Relaxed crystal structures

K2TcI6 (P21/c), relaxed in r2SCAN+rVV10:
{"group": "P2_1/c", "cell": {"a": 7.713, "b": 7.962, "c": 13.52, "beta": 124.17}, "sites": [["K", "4e", 0.2778, 0.0706, 0.7508], ["Tc", "2a", 0, 0, 0], ["I", "4e", 0.1693, 0.501, 0.7408], ["I", "4e", 0.2216, 0.7126, 0.0288], ["I", "4e", 0.3262, 0.1943, 0.0362]]}

K2TcCl6 (P21/c), relaxed in r2SCAN+rVV10:
{"group": "P2_1/n", "cell": {"a": 6.859, "b": 6.843, "c": 9.796, "beta": 89.82}, "sites": [["K", "4e", 0.4954, -0.0189, 0.2493], ["Tc", "2a", 0, 0, 0], ["Cl", "4e", -0.0309, -0.0019, 0.2401], ["Cl", "4e", 0.2657, 0.2175, 0.0167], ["Cl", "4e", 0.2165, -0.2671, 0.0134]]}

KTcF6 (P42/mcm), relaxed in r2SCAN+rVV10:
{"group": "P4_2/mcm", "cell": {"a": 5.178, "c": 9.357}, "sites": [["K", "2d", 0.5, 0.5, 0.25], ["Tc", "2a", 0, 0, 0], ["F", "4i", 0.262, 0.262, 0], ["F", "8o", 0.1794, 0.1794, 0.3603]]}

KTcN2 (P41212), relaxed in r2SCAN+rVV10:
{"group": "P4_12_12", "cell": {"a": 6.001, "c": 7.723}, "sites": [["K", "4a", 0.7058, 0.7058, 0], ["Tc", "4a", 0.2914, 0.2914, 0], ["N", "8b", 0.2429, 0.0832, 0.1718]]}

KTcO2F (I41/amd), relaxed in r2SCAN+rVV10:
{"group": "I4_1/amd", "origin": 2, "cell": {"a": 7.487, "c": 10.366}, "sites": [["K", "8d", 0, 0, 0.5], ["Tc", "8c", 0, 0, 0], ["O", "16g", 0.186, 0.436, 0.875], ["F", "8e", 0, 0.25, 0.0818]]}

KTcF4 (P21/c), relaxed in r2SCAN+rVV10:
{"group": "P2_1/c", "cell": {"a": 5.916, "b": 5.784, "c": 5.634, "beta": 91.68}, "sites": [["K", "2d", 0.5, 0, 0.5], ["Tc", "2a", 0, 0, 0], ["F", "4e", -0.1693, 0.1827, 0.2319], ["F", "4e", 0.2749, 0.1475, 0.1245]]}

KFe2TcS4 (Cm), relaxed in r2SCAN+rVV10:
{"group": "Cm", "cell": {"a": 7.548, "b": 7.332, "c": 7.271, "beta": 105.06}, "sites": [["K", "2a", 0.635, 0, 0.54], ["Tc", "2a", -0.0005, 0, 0.0002], ["Fe", "4b", 0.2495, 0.249, -0.001], ["S", "2a", 0.2905, 0, 0.191], ["S", "2a", -0.1955, 0, 0.1907], ["S", "4b", -0.0489, 0.2529, -0.1879]]}

KCo2TcS4 (Cm), relaxed in r2SCAN+rVV10:
{"group": "Cm", "cell": {"a": 7.396, "b": 7.322, "c": 7.18, "beta": 104.81}, "sites": [["K", "2a", 0.635, 0, 0.54], ["Tc", "2a", 0.0009, 0, -0.0009], ["Co", "4b", 0.2474, 0.2483, -0.003], ["S", "2a", 0.2965, 0, 0.1767], ["S", "2a", -0.2066, 0, 0.1753], ["S", "4b", -0.0473, 0.2508, -0.1868]]}

KTcF5 (C2/c), relaxed in r2SCAN+rVV10:
{"group": "C2/c", "cell": {"a": 7.349, "b": 7.563, "c": 7.458, "beta": 95.19}, "sites": [["K", "4e", 0, 0.529, 0.25], ["Tc", "4a", 0, 0, 0], ["F", "4e", 0, -0.0998, 0.25], ["F", "8f", 0.0826, 0.2265, 0.0866], ["F", "8f", 0.2503, -0.066, -0.0118]]}

K2FeTcS4 (P4222), relaxed in r2SCAN+rVV10:
{"group": "P4_222", "cell": {"a": 5.449, "c": 12.592}, "sites": [["K", "4n", 0.2578, 0.2578, 0.25], ["Fe", "2a", 0, 0, 0], ["Tc", "2c", 0, 0.5, 0], ["S", "8p", 0.2308, -0.2462, 0.1015]]}

K2TaTcN4 (P21), relaxed in r2SCAN+rVV10:
{"group": "P2_1", "cell": {"a": 5.954, "b": 7.999, "c": 6.012, "beta": 90.06}, "sites": [["K", "2a", 0.1572, 0, 0.255], ["K", "2a", 0.3365, 0.2545, 0.7608], ["Ta", "2a", 0.3137, 0.7553, 0.7302], ["Tc", "2a", 0.1848, 0.4976, 0.2312], ["N", "2a", 0.1224, 0.9477, 0.7738], ["N", "2a", 0.2363, 0.6583, 0.4467], ["N", "2a", 0.2663, 0.5918, 0.9582], ["N", "2a", 0.3679, 0.314, 0.2762]]}

K2TcBr6 (P21/c), relaxed in r2SCAN+rVV10:
{"group": "P2_1/n", "cell": {"a": 7.204, "b": 7.272, "c": 10.4, "beta": 89.56}, "sites": [["K", "4e", 0.485, -0.0456, 0.2489], ["Tc", "2a", 0, 0, 0], ["Br", "4e", -0.0506, -0.0033, 0.2401], ["Br", "4e", 0.2795, 0.2049, 0.027], ["Br", "4e", 0.2038, -0.2802, 0.0205]]}
